Relaxed point defects in ScAgMg6S8 (Fm-3m)

Each is one defect in a periodic cell, named by the atoms that it adds and removes. Nearby atoms may have rearranged, and its site needn't be the most stable one. Unless it was free, the lattice is the bulk crystal's, which may come from another functional.

Mg in place of one S atom (Ag4Mg25S31Sc4, charge -1, atomic moments summing to 0.4 μB), loosely relaxed in r2SCAN:
64
Lattice="0 10.5082 0 -10.5082 0 0 0 0 10.5082" pbc="T T T"
Ag -4.648 0.021 0.043
S -5.303 7.888 0.01
S -0.055 7.895 0.013
Sc -9.955 10.479 0.016
Mg -8.054 7.768 0.106
Mg -2.595 -0.001 2.6
Mg -5.313 2.617 2.614
S -2.676 2.628 2.608
Mg -0.026 2.602 2.602
S -5.267 5.244 2.554
Mg -2.655 5.252 2.617
Mg -5.318 7.866 2.643
S -2.679 7.879 2.63
Mg -0.043 7.876 2.631
S -5.298 10.497 2.638
S -0.047 10.492 2.606
S -7.912 2.664 2.665
Mg -7.92 5.217 2.666
S -0.057 5.241 2.7
Mg -8.034 10.408 2.706
S -7.92 7.751 2.753
S -2.718 0.009 5.237
S -5.264 2.555 5.239
Mg -2.653 2.634 5.238
Mg -7.918 2.662 5.22
S -0.057 2.699 5.24
S -2.605 5.257 5.246
S -7.803 -0.001 5.251
Sc -5.247 0.002 5.265
S -7.986 5.25 5.254
Ag -5.309 5.255 5.254
Sc -0.038 5.252 5.253
Mg -7.92 7.84 5.287
S -0.057 7.804 5.263
Mg -2.655 7.887 5.256
S -5.267 7.956 5.266
Ag -10.496 10.503 5.269
Mg -8.027 0.097 7.784
S -7.919 2.747 7.76
Mg -7.921 5.284 7.843
S -0.059 5.264 7.806
S -7.917 7.838 7.84
S -5.274 0.017 7.866
Mg -2.588 0.013 7.888
S -0.032 0.006 7.908
Mg -5.312 2.645 7.864
S -2.673 2.642 7.869
Mg -0.036 2.623 7.884
Mg -2.655 5.271 7.871
Mg -5.317 7.895 7.891
S -2.68 7.896 7.878
Mg -0.031 7.902 7.902
S -5.266 5.271 7.952
Mg -8.006 2.691 10.416
S -2.228 0.016 10.482
Mg -2.577 2.622 10.493
S -0.018 2.588 10.499
S -5.269 2.665 10.489
Ag -10.505 5.227 10.507
S -7.807 5.241 10.507
Sc -5.252 5.26 10.507
S -2.721 5.271 10.497
Mg -2.604 7.909 10.507
Mg -7.202 10.455 10.494

Mg in place of one Ag atom (Ag3Mg25S32Sc4, charge +1), loosely relaxed in r2SCAN:
64
Lattice="0 10.5082 0 -10.5082 0 0 0 0 10.5082" pbc="T T T"
S 0.001 -0.001 2.561
Mg -10.506 2.619 2.616
S -7.875 2.628 2.627
Mg -5.251 2.606 2.601
S -2.627 2.628 2.627
Mg -7.902 5.252 2.602
Mg -2.603 5.252 2.601
Mg -10.506 7.888 2.616
S -7.875 7.875 2.626
Mg -5.253 7.904 2.601
S -2.629 7.875 2.627
Mg -7.888 10.506 2.616
Mg -2.618 10.507 2.616
S -5.253 0.001 2.7
S -10.507 5.254 2.699
S -5.253 5.254 2.65
Sc -10.506 5.251 5.248
Mg -7.901 7.904 5.25
Mg -2.603 7.903 5.25
Sc -5.252 10.507 5.25
S -7.8 0.001 5.251
S -2.703 0 5.251
Mg -7.903 2.605 5.251
Mg -2.603 2.604 5.25
S -5.253 2.651 5.251
S 0 2.702 5.251
S -7.854 5.256 5.251
Mg -5.254 5.254 5.25
S -2.652 5.253 5.252
S -10.506 7.8 5.252
S -5.252 7.855 5.251
Ag -10.507 10.504 5.251
S -5.254 0 7.799
S -10.507 5.254 7.799
S -5.25 5.255 7.849
S -10.507 0.001 7.938
Mg -10.505 2.619 7.885
S -7.875 2.628 7.874
Mg -5.252 2.604 7.901
S -2.628 2.628 7.874
Mg -7.901 5.252 7.901
Mg -2.604 5.252 7.9
Mg -10.506 7.89 7.887
S -7.876 7.876 7.874
Mg -5.252 7.903 7.9
S -2.627 7.875 7.873
Mg -7.888 10.506 7.886
Mg -2.618 10.506 7.886
S -7.941 0.001 10.505
Ag -5.251 0 10.502
S -2.561 0.001 10.506
S -10.506 2.561 10.504
Mg -7.887 2.619 10.505
Mg -2.617 2.62 10.505
S -5.252 2.702 10.505
Ag -10.503 5.252 10.501
S -7.801 5.254 10.507
Sc -5.251 5.252 10.504
S -2.701 5.256 10.504
S -5.252 7.802 10.505
Mg -7.887 7.889 10.504
Mg -2.617 7.89 10.504
S 0.001 7.942 10.507
Sc -10.506 10.506 10.504

Mg in place of one Sc atom (Ag4Mg25S32Sc3, charge -1), loosely relaxed in r2SCAN:
64
Lattice="0 10.5082 0 -10.5082 0 0 0 0 10.5082" pbc="T T T"
Mg -2.598 2.598 0
Mg -2.596 -0.001 2.593
Mg -10.506 2.595 2.595
S -7.87 2.633 2.629
Mg -5.251 2.617 2.611
S -2.632 2.632 2.635
Mg -7.887 5.253 2.614
S -5.253 5.251 2.561
Mg -2.618 5.252 2.613
Mg -10.507 7.908 2.595
S -7.875 7.872 2.63
Mg -5.254 7.885 2.615
S -2.632 7.874 2.631
Mg -7.909 10.507 2.595
S 0.001 10.504 2.555
S 0.001 5.248 2.697
S -5.255 10.506 2.698
S -7.803 -0.001 5.247
S -5.252 2.56 5.245
S -10.507 2.698 5.247
S -2.559 5.249 5.248
S -7.941 5.253 5.248
Ag -5.249 5.251 5.248
Mg -7.886 7.887 5.25
S -5.252 7.943 5.249
Ag -10.505 10.503 5.25
Mg -7.887 2.619 5.251
Mg -2.618 2.615 5.254
Sc -10.504 5.251 5.251
S -10.506 7.804 5.254
Mg -2.617 7.885 5.252
Sc -5.25 10.506 5.252
S -2.698 10.504 5.251
S -10.504 5.256 7.804
S -5.251 10.506 7.803
S 0.001 0 7.945
Mg -10.504 2.597 7.906
S -7.871 2.631 7.872
Mg -5.25 2.617 7.881
S -2.628 2.632 7.873
Mg -7.885 5.253 7.882
S -5.25 5.252 7.941
Mg -2.615 5.252 7.883
Mg -10.506 7.908 7.907
S -7.872 7.875 7.87
Mg -5.252 7.887 7.884
S -2.632 7.871 7.873
Mg -7.91 10.507 7.907
Mg -2.598 10.506 7.905
Ag -5.252 0 10.502
S -10.507 2.554 10.502
Mg -7.91 2.596 10.506
S -5.251 2.7 10.5
Ag -10.502 5.252 10.504
S -7.803 5.254 10.502
Sc -5.251 5.252 10.507
S -2.698 5.25 10.502
S -5.255 7.805 10.503
S -10.507 7.95 10.507
Mg -7.908 7.908 10.504
Mg -2.596 7.909 10.505
Mg -10.505 10.506 10.505
S -7.949 10.506 10.503
S -2.553 10.506 10.504

Sc in place of one S atom (Ag4Mg24S31Sc5, charge +1, atomic moments summing to 1.1 μB), relaxed in r2SCAN:
64
Lattice="0 10.5082 0 -10.5082 0 0 0 0 10.5082" pbc="T T T"
Ag -3.955 1.185 1.209
S -5.296 5.268 2.522
S -10.49 10.488 2.532
Mg -0.027 2.622 2.617
Mg -7.982 5.258 2.611
Mg -2.669 5.253 2.613
Mg -5.335 7.834 2.633
S -2.684 7.842 2.608
Mg -0.011 7.814 2.601
S -5.471 10.396 2.641
Mg -7.999 10.479 2.6
S -7.958 2.658 2.656
S -2.606 2.682 2.658
S -0.077 5.231 2.656
S -7.941 7.813 2.651
Mg -5.483 2.816 2.816
Mg -2.389 10.29 2.835
Mg -2.668 2.622 5.245
S -0.078 2.659 5.229
S -8.014 5.224 5.225
Ag -5.349 5.248 5.243
S -2.647 5.233 5.231
Sc -0.068 5.234 5.233
Mg -7.964 7.839 5.237
S -0.087 7.799 5.222
S -5.304 7.927 5.241
S -7.874 10.487 5.24
S -5.297 2.524 5.266
Mg -7.983 2.612 5.256
Mg -2.689 7.827 5.265
Sc -5.347 10.465 5.277
S -2.769 10.491 5.273
Ag -0.035 10.475 5.257
Mg -5.331 2.639 7.833
S -2.682 2.611 7.843
Mg -0.011 2.602 7.816
S -7.938 2.654 7.81
Mg -7.965 5.238 7.839
S -0.087 5.226 7.798
Mg -2.688 5.269 7.826
S -7.942 7.814 7.813
Mg -5.325 7.835 7.835
S -2.687 7.858 7.848
Mg -0.049 7.85 7.847
Mg -8.007 10.484 7.836
S -5.306 5.243 7.923
S -5.339 10.487 7.882
Mg -2.653 10.479 7.893
S -0.031 10.485 7.919
Mg -2.388 2.833 10.301
S -5.455 2.639 10.401
Sc -6.186 10.405 10.403
S -2.397 10.415 10.391
S -10.482 2.527 10.484
Mg -7.991 2.584 10.472
S -7.871 5.241 10.485
Ag -0.036 5.243 10.475
Sc -5.346 5.257 10.463
S -2.767 5.285 10.482
Mg -8.007 7.823 10.479
S -5.336 7.883 10.483
Mg -2.657 7.908 10.467
S -0.033 7.916 10.485
Sc -10.214 10.452 10.467

Sc in place of one S atom (Ag4Mg24S31Sc5, charge +3), relaxed in r2SCAN:
64
Lattice="0 10.5082 0 -10.5082 0 0 0 0 10.5082" pbc="T T T"
S -2.399 0.023 0.016
Sc -10.377 0.048 0.125
Ag -6.726 0.02 0.147
S -10.355 2.565 0.088
Mg -7.773 2.726 0.125
S -5.191 2.658 0.105
Mg -2.577 2.663 0.061
Ag -10.444 5.26 0.096
S -7.747 5.28 0.095
Sc -5.173 5.265 0.101
S -2.602 5.272 0.092
Mg -7.756 7.832 0.084
S -5.205 7.891 0.093
Mg -2.608 7.909 0.067
S -10.355 8.017 0.055
Mg -2.913 0.2 2.355
Mg -10.232 7.618 2.472
S -2.654 7.792 2.611
S -10.247 0.151 2.651
S -2.544 2.631 2.714
Mg -10.416 2.68 2.694
S -7.79 2.654 2.743
Mg -5.205 2.685 2.706
Mg -7.755 5.237 2.731
Mg -2.574 5.226 2.705
S -5.179 5.27 2.672
S -7.785 7.893 2.731
Mg -5.206 7.879 2.686
Mg -7.781 0.029 2.784
S -5.282 0.012 2.769
S -10.428 5.214 2.815
Ag -1.266 9.257 3.93
Mg -7.746 2.73 5.332
Mg -7.772 7.836 5.339
S -7.787 0.017 5.392
Sc -5.148 0.039 5.36
S -5.178 2.566 5.365
S -10.41 2.66 5.377
Mg -2.578 2.673 5.359
S -2.461 5.226 5.358
Sc -10.41 5.272 5.384
S -7.863 5.278 5.374
Ag -5.175 5.26 5.35
S -10.354 7.874 5.445
S -5.208 7.996 5.364
S -2.577 0.111 5.494
Mg -2.773 7.655 5.541
Mg -10.272 0.216 5.567
S -10.405 5.279 7.926
S -10.34 0.03 8.034
Sc -7.723 0.032 7.981
S -5.208 0.022 7.959
Mg -2.606 0.026 8.042
S -7.791 2.62 7.975
S -2.525 2.642 7.989
Mg -10.436 2.721 8.034
Mg -5.141 2.678 8.023
Mg -2.547 5.236 8.022
Mg -7.773 5.274 7.995
S -5.171 5.279 8.037
Mg -10.435 7.85 8.011
S -7.79 7.931 7.98
Mg -5.176 7.882 8.044
S -2.535 7.901 8.007

Sc in place of one S atom (Ag4Mg24S31Sc5, charge +5), relaxed in r2SCAN:
64
Lattice="0 10.5082 0 -10.5082 0 0 0 0 10.5082" pbc="T T T"
Mg -2.628 7.706 0.003
S -5.098 7.712 0.053
Mg -8.214 7.556 0.201
Ag -4.023 1.357 1.394
S -5.584 10.304 2.441
S -10.439 10.447 2.385
S -5.324 5.254 2.5
S -7.977 2.569 2.568
Mg -0.012 2.625 2.619
Mg -7.96 5.238 2.646
Mg -2.638 5.232 2.623
S -0.007 5.233 2.65
Mg -5.262 7.784 2.649
S -7.953 7.868 2.559
S -2.523 2.685 2.67
S -2.642 7.819 2.653
Mg -0.054 7.789 2.661
Mg -2.347 10.273 2.787
Mg -8.022 10.502 2.82
Mg -5.554 2.883 2.876
Mg -7.938 7.816 5.025
Sc -5.302 10.444 5.139
Ag -0.086 10.502 5.134
S -5.326 2.5 5.248
Mg -7.959 2.646 5.237
Mg -2.638 2.629 5.227
S -0.006 2.653 5.234
Ag -5.23 5.22 5.222
S -2.588 5.235 5.231
Sc -0.024 5.236 5.236
S -7.864 10.429 5.227
S -2.752 10.467 5.164
S -7.944 5.262 5.262
S -10.47 7.826 5.293
Mg -2.674 7.802 5.258
S -5.394 7.913 5.273
Mg -8.213 0.202 7.557
Mg -2.629 0.008 7.706
S -5.099 0.06 7.711
Mg -5.258 2.648 7.788
S -2.641 2.658 7.818
Mg -0.054 2.662 7.793
Mg -7.935 5.025 7.818
S -10.463 5.298 7.825
Mg -2.671 5.258 7.801
Mg -5.245 7.828 7.827
S -2.716 7.829 7.83
Mg -0.25 7.842 7.841
S -7.948 2.559 7.872
S -5.393 5.27 7.91
S -0.126 10.448 7.877
S -7.521 8.925 8.923
Sc -5.546 10.106 10.108
S -5.56 2.448 10.325
Mg -2.359 2.776 10.282
S -10.439 2.389 10.442
Sc -5.295 5.136 10.44
S -7.857 5.226 10.431
S -2.771 10.367 10.357
Sc -0.312 10.38 10.377
Mg -8.012 2.818 10.501
Ag -0.079 5.139 10.496
S -2.748 5.164 10.468
S -0.128 7.885 10.453

Sc in place of one S atom (Ag4Mg24S31Sc5, charge -1), relaxed in r2SCAN:
64
Lattice="0 10.5082 0 -10.5082 0 0 0 0 10.5082" pbc="T T T"
Ag -4.008 1.058 1.07
S -5.277 5.266 2.533
Mg -8.011 10.495 2.505
Mg -0.035 2.599 2.596
S -2.665 2.654 2.627
Mg -7.985 5.253 2.615
Mg -2.671 5.25 2.607
Mg -5.354 7.848 2.629
S -2.694 7.847 2.625
Mg -0.008 7.841 2.58
S -10.502 10.49 2.559
S -7.952 2.721 2.72
S -0.102 5.227 2.665
S -7.943 7.759 2.721
S -5.462 10.415 2.672
Mg -5.458 2.777 2.779
Mg -2.401 10.32 2.799
Mg -7.989 2.619 5.249
Mg -2.673 2.617 5.24
S -0.107 2.669 5.224
S -8.033 5.227 5.224
S -2.656 5.229 5.227
Sc -0.071 5.234 5.231
Ag -5.374 5.253 5.247
Mg -7.971 7.841 5.235
S -0.109 7.788 5.222
S -5.289 7.933 5.248
S -5.28 2.534 5.266
Mg -2.69 7.84 5.259
Ag -10.499 10.469 5.261
S -7.849 10.495 5.261
Sc -5.335 10.475 5.298
S -2.761 10.5 5.266
Mg -5.359 2.635 7.848
S -2.698 2.623 7.85
Mg -0.018 2.583 7.84
S -7.95 2.73 7.754
Mg -7.975 5.241 7.839
S -0.115 5.229 7.784
Mg -2.693 5.267 7.834
S -7.945 7.753 7.75
Mg -5.343 7.848 7.85
S -2.702 7.851 7.835
S -5.29 5.249 7.927
Mg -0.048 7.871 7.867
Mg -8.037 10.498 7.896
S -5.331 10.497 7.9
Mg -2.644 10.48 7.933
S -0.069 10.487 7.903
Mg -2.4 2.815 10.33
S -5.46 2.672 10.415
Sc -6.372 10.378 10.413
S -2.289 10.42 10.403
S -10.498 2.546 10.486
Mg -8.005 2.475 10.471
Ag -10.501 5.229 10.47
S -7.849 5.266 10.491
Sc -5.335 5.262 10.474
S -2.76 5.294 10.485
Mg -8.045 7.869 10.48
S -5.313 7.894 10.492
Mg -2.645 7.946 10.469
S -0.067 7.89 10.484
Sc -9.803 10.438 10.465

Sc in place of one S atom (Ag4Mg24S31Sc5, charge -3, atomic moments summing to 1.2 μB), loosely relaxed in r2SCAN:
64
Lattice="0 10.5082 0 -10.5082 0 0 0 0 10.5082" pbc="T T T"
S -10.482 2.478 0.047
Mg -2.49 2.603 0.034
S -2.749 5.21 0.042
Ag -0.163 5.249 0.017
S -5.244 7.72 0.02
Mg -7.851 7.803 0.041
Mg -2.649 7.806 0.034
S -0.014 7.893 0.002
Ag -5.236 10.384 0.022
Sc -5.473 5.01 0.243
Sc -8.686 3.672 1.578
Mg -5.958 2.815 2.436
Mg -8.01 0.577 2.469
Mg -2.489 5.217 2.65
Mg -5.203 7.986 2.609
S -0.03 10.335 2.555
Mg -2.678 10.504 2.609
S -5.257 0.025 2.68
S -2.622 2.585 2.669
S -4.919 5.464 2.719
Mg -10.443 7.797 2.651
S -7.848 7.878 2.699
S -2.549 7.918 2.654
S -10.476 5.205 2.778
Mg -0.219 2.283 2.967
Mg -7.315 5.502 3.169
Mg -8.012 2.782 4.673
Ag -10.484 0.01 5.246
Sc -5.273 0.025 5.227
S -7.823 0.052 5.199
S -5.255 2.569 5.23
Mg -2.678 2.643 5.256
S -2.559 5.276 5.332
Sc -0.024 5.272 5.31
S -0.024 7.83 5.308
Mg -2.643 7.883 5.263
Mg -7.897 7.991 5.271
S -5.239 7.961 5.273
S -2.684 10.5 5.259
S -0.031 2.7 5.423
Ag -5.243 5.227 5.377
S -7.968 5.33 5.516
Mg -5.202 2.642 7.774
S -2.551 2.597 7.843
S -7.87 7.932 7.827
Mg -7.895 10.488 7.767
S -5.238 10.487 7.801
S -7.849 2.552 7.884
S -0.012 5.247 7.873
Mg -10.485 7.842 7.918
Mg -5.262 7.843 7.917
S -2.637 7.857 7.903
Mg -2.642 10.497 7.877
S -0.022 10.452 7.931
Mg -10.444 2.602 7.963
Mg -7.851 5.209 7.952
S -5.242 5.234 8.039
Mg -2.648 5.218 7.954
Mg -7.313 2.078 10.259
S -4.92 2.535 10.298
S -7.927 5.379 10.376
S -7.965 10.24 10.43
S -2.555 10.43 10.485
Sc -0.018 10.454 10.491

Sc in place of one S atom (Ag4Mg24S31Sc5, charge +2, atomic moments summing to 0.7 μB), relaxed in r2SCAN:
64
Lattice="0 10.5082 0 -10.5082 0 0 0 0 10.5082" pbc="T T T"
S -2.371 0.025 0.021
S -10.352 7.999 0.048
Sc -10.295 0.043 0.057
S -10.349 2.574 0.081
Mg -2.569 2.646 0.058
Mg -7.766 2.709 0.119
S -5.179 2.664 0.113
Ag -10.436 5.259 0.092
S -7.739 5.279 0.101
Sc -5.166 5.263 0.105
S -2.595 5.27 0.095
Mg -7.749 7.847 0.076
S -5.193 7.881 0.103
Mg -2.599 7.93 0.067
Ag -6.709 0.02 0.174
Mg -2.923 0.204 2.353
Mg -10.227 7.629 2.468
S -10.238 0.142 2.62
S -2.65 7.786 2.613
S -2.541 2.638 2.716
Mg -10.413 2.664 2.686
S -7.789 2.667 2.743
Mg -5.207 2.666 2.718
Mg -7.749 5.239 2.731
Mg -2.573 5.226 2.704
S -5.172 5.268 2.675
S -7.781 7.877 2.73
Mg -5.202 7.904 2.699
Mg -7.771 0.03 2.788
S -5.278 0.015 2.779
S -10.427 5.214 2.809
Ag -1.258 9.272 3.913
Mg -7.751 2.717 5.338
Mg -7.781 7.845 5.343
S -7.824 0.016 5.364
S -5.186 2.58 5.375
S -10.419 2.665 5.366
Mg -2.59 2.653 5.359
S -2.467 5.232 5.353
Sc -10.417 5.273 5.378
S -7.872 5.274 5.368
Ag -5.18 5.263 5.356
S -10.361 7.868 5.433
S -5.221 7.981 5.375
Sc -5.237 0.039 5.46
S -2.592 0.1 5.474
Mg -2.779 7.685 5.537
Mg -10.279 0.218 5.57
S -10.408 5.277 7.918
S -10.411 0.027 7.999
Sc -7.749 0.031 8.015
S -5.151 0.022 7.999
Mg -2.601 0.028 8.032
Mg -10.433 2.709 8.028
S -7.795 2.651 7.974
Mg -5.141 2.658 8.029
S -2.523 2.662 7.985
Mg -2.548 5.242 8.02
Mg -7.771 5.272 7.995
S -5.168 5.279 8.045
Mg -10.431 7.86 8.002
S -7.792 7.9 7.978
S -2.533 7.881 8.007
Mg -5.176 7.904 8.053

Sc in place of one S atom (Ag4Mg24S31Sc5, charge +4, atomic moments summing to 0.4 μB), relaxed in r2SCAN:
64
Lattice="0 10.5082 0 -10.5082 0 0 0 0 10.5082" pbc="T T T"
S -2.536 0.022 0.031
S -10.341 8.041 0.047
Ag -6.143 0.024 0.105
Sc -0.079 0.048 0.118
S -10.349 2.542 0.086
S -5.216 2.64 0.103
Mg -2.587 2.684 0.067
Mg -7.78 2.796 0.129
Ag -10.479 5.26 0.099
S -7.766 5.279 0.099
Sc -5.187 5.266 0.099
S -2.621 5.27 0.091
Mg -7.756 7.76 0.088
S -5.226 7.906 0.089
Mg -2.618 7.884 0.069
Mg -2.897 0.214 2.428
Mg -10.226 7.609 2.458
S -10.239 0.146 2.618
S -2.654 7.796 2.613
S -7.789 2.621 2.716
S -2.552 2.647 2.711
Mg -10.422 2.677 2.697
Mg -5.203 2.701 2.725
Mg -7.762 5.23 2.74
Mg -2.575 5.237 2.714
S -5.192 5.271 2.666
S -7.783 7.93 2.702
Mg -5.201 7.864 2.707
Mg -7.771 0.028 2.846
S -5.283 0.012 2.765
S -10.417 5.21 2.809
Ag -1.229 9.239 3.924
Mg -7.755 2.733 5.332
Ag -5.171 5.259 5.349
Mg -7.777 7.829 5.338
S -7.797 0.018 5.409
Sc -5.144 0.041 5.351
S -5.19 2.566 5.365
S -10.407 2.659 5.374
Mg -2.58 2.68 5.361
S -2.466 5.228 5.361
Sc -10.417 5.274 5.383
S -7.864 5.274 5.372
S -5.219 7.996 5.364
S -2.576 0.109 5.464
Mg -2.776 7.659 5.537
S -10.342 7.876 5.452
Mg -10.292 0.219 5.584
S -10.404 5.276 7.931
Sc -7.724 0.029 7.952
S -5.211 0.021 7.957
Mg -2.603 0.026 8.017
S -7.797 2.601 8.011
S -2.536 2.636 7.993
Mg -10.445 2.724 8.032
Mg -5.143 2.693 8
Mg -2.553 5.237 8.013
Mg -7.784 5.274 7.989
S -5.188 5.277 8.04
Mg -10.444 7.843 8.007
Mg -5.177 7.863 8.019
S -2.545 7.909 8.009
S -7.792 7.951 8.008
S -10.349 0.028 8.052

Sc in place of one S atom (Ag4Mg24S31Sc5, charge -2, atomic moments summing to 0.6 μB), loosely relaxed in r2SCAN:
64
Lattice="0 10.5082 0 -10.5082 0 0 0 0 10.5082" pbc="T T T"
S -10.468 2.497 0.041
Mg -2.492 2.605 0.044
S -2.748 5.221 0.031
S -5.243 7.732 0.018
Mg -7.854 7.804 0.034
Mg -2.642 7.824 0.023
S -0.01 7.905 0.009
Ag -5.213 10.389 0.009
Sc -5.439 5.074 0.179
Sc -8.771 3.661 1.588
Mg -5.946 2.821 2.43
Mg -8.011 0.536 2.49
Mg -2.49 5.207 2.647
S -2.572 7.905 2.646
Mg -5.206 7.976 2.608
S -0.033 10.326 2.563
Mg -2.691 10.503 2.608
S -5.283 0.039 2.67
S -2.626 2.58 2.672
S -4.932 5.383 2.679
Mg -10.444 7.804 2.658
S -7.836 7.845 2.69
S -10.464 5.211 2.755
Mg -0.242 2.25 3.002
Mg -7.31 5.486 3.168
Mg -8.013 2.762 4.714
Sc -5.278 0.03 5.22
S -7.831 0.054 5.198
S -5.282 2.579 5.214
Mg -2.692 2.644 5.258
S -2.543 5.272 5.314
Sc 0 5.259 5.31
S -0.013 7.818 5.303
Mg -2.635 7.884 5.258
Mg -7.896 7.986 5.27
S -5.244 7.957 5.262
Ag -10.497 10.493 5.272
S -2.692 10.504 5.256
S -0.034 2.692 5.434
Ag -5.219 5.238 5.369
S -7.948 5.314 5.51
Mg -5.206 2.643 7.784
S -7.865 7.926 7.832
Mg -7.896 10.489 7.773
S -5.244 10.499 7.804
S -7.835 2.562 7.915
S -2.572 2.605 7.856
Mg -2.641 5.228 7.938
S -0.008 5.241 7.858
Mg -10.483 7.851 7.911
Mg -5.256 7.853 7.906
S -2.631 7.865 7.896
Mg -2.634 10.503 7.876
S -0.012 10.459 7.943
Mg -10.444 2.595 7.957
Mg -7.854 5.217 7.955
S -5.242 5.235 8.026
Mg -7.308 2.08 10.273
S -4.934 2.575 10.379
S -7.926 5.36 10.399
S -7.946 10.247 10.447
Ag -0.18 5.288 10.479
S -2.542 10.448 10.489
Sc -10.506 10.453 10.504

Sc in place of one S atom (Ag4Mg24S31Sc5, charge -4, atomic moments summing to 0.6 μB), loosely relaxed in r2SCAN:
64
Lattice="0 10.5082 0 -10.5082 0 0 0 0 10.5082" pbc="T T T"
Mg -2.489 2.603 0.041
S -2.765 5.206 0.046
Ag -0.17 5.235 0.022
S -5.253 7.713 0.032
Mg -7.861 7.794 0.035
Mg -2.648 7.798 0.029
Ag -5.239 10.375 0.033
S -10.483 2.472 0.084
Sc -5.526 4.979 0.292
Sc -8.662 3.681 1.598
Mg -5.969 2.811 2.441
Mg -8.054 0.618 2.463
S -0.033 10.326 2.532
Mg -10.442 7.786 2.649
S -2.539 7.925 2.646
Mg -5.201 7.999 2.616
Mg -2.671 10.506 2.604
S -5.25 0.021 2.684
S -2.653 2.583 2.669
Mg -2.482 5.207 2.652
S -4.897 5.5 2.741
S -7.852 7.865 2.696
S -10.484 5.172 2.78
Mg -0.226 2.307 2.93
Mg -7.279 5.494 3.173
Mg -8.045 2.781 4.637
Ag -10.476 0.033 5.217
Sc -5.259 0.023 5.234
S -7.817 0.054 5.199
S -5.235 2.566 5.25
Mg -2.666 2.647 5.258
S -2.557 5.283 5.336
Sc -0.019 5.287 5.303
S -0.023 7.847 5.323
Mg -2.633 7.884 5.26
Mg -7.9 7.996 5.268
S -5.233 7.958 5.279
S -2.669 10.497 5.262
S -0.03 2.717 5.426
Ag -5.236 5.214 5.389
S -7.963 5.349 5.513
Mg -5.202 2.639 7.774
S -2.537 2.605 7.846
S -7.849 7.941 7.817
Mg -7.898 10.489 7.765
S -5.231 10.483 7.809
S -7.854 2.547 7.901
Mg -7.854 5.213 7.939
S -0.017 5.257 7.875
Mg -10.475 7.84 7.918
Mg -5.259 7.835 7.925
S -2.649 7.859 7.902
S -0.024 10.437 7.91
Mg -2.632 10.499 7.876
Mg -10.443 2.604 7.976
S -5.246 5.226 8.046
Mg -2.646 5.223 7.961
Mg -7.306 2.074 10.276
S -4.916 2.524 10.273
S -7.948 5.377 10.34
S -7.964 10.232 10.413
S -0.022 7.885 10.496
S -2.56 10.425 10.476
Sc -0.02 10.46 10.47

Sc in place of one Ag atom (Ag3Mg24S32Sc5, charge +1, atomic moments summing to 0.7 μB), loosely relaxed in r2SCAN:
64
Lattice="0 10.5082 0 -10.5082 0 0 0 0 10.5082" pbc="T T T"
Sc -5.254 5.255 -0.001
Mg -2.614 7.889 0.001
Mg -7.889 0.001 2.62
S -7.873 2.635 2.621
Mg -5.255 2.587 2.596
S -2.633 2.633 2.627
Mg 0 2.616 2.621
Mg -7.917 5.253 2.595
S -5.25 5.253 2.62
Mg -2.578 5.252 2.589
S -7.875 7.877 2.628
Mg -5.256 7.924 2.586
S -2.638 7.872 2.625
Mg -0.002 7.891 2.617
S -10.505 10.506 2.557
Mg -2.612 10.507 2.617
S -5.249 0 2.693
S -10.503 5.255 2.69
Mg -7.91 2.593 5.247
S -2.622 5.246 5.248
S -0.001 7.817 5.246
S -5.255 7.89 5.247
Ag -10.507 10.506 5.249
S -2.692 10.5 5.247
S -7.815 0.003 5.25
Sc -5.254 0.001 5.252
S -5.245 2.621 5.252
Mg -2.584 2.586 5.251
S -10.499 2.691 5.253
S -7.89 5.256 5.251
Sc -5.254 5.254 5.252
Sc -0.001 5.254 5.251
Mg -7.918 7.918 5.253
Mg -2.591 7.91 5.257
S -10.505 5.248 7.81
S -5.252 10.503 7.809
Mg -7.889 0.002 7.88
Mg -2.614 0 7.878
Mg -10.507 2.613 7.882
S -7.871 2.638 7.88
Mg -5.252 2.579 7.912
S -2.634 2.633 7.876
Mg -7.922 5.258 7.911
S -5.249 5.251 7.886
Mg -2.583 5.256 7.903
S -7.876 7.877 7.878
Mg -5.253 7.918 7.904
S -2.636 7.874 7.883
Mg -0.001 7.887 7.877
S -10.504 10.506 7.945
S -7.942 -0.001 10.503
Ag -5.251 0 10.502
Sc 0 0 10.506
S -10.503 2.565 10.505
Mg -7.888 2.617 10.504
Mg -2.61 2.612 10.506
S -5.247 2.709 10.506
S -2.707 5.249 10.502
Ag -10.504 5.253 10.502
S -7.799 5.255 10.505
S -5.253 7.8 10.501
S -10.506 7.943 10.502
Mg -7.891 7.892 10.507
S -2.564 10.505 10.503
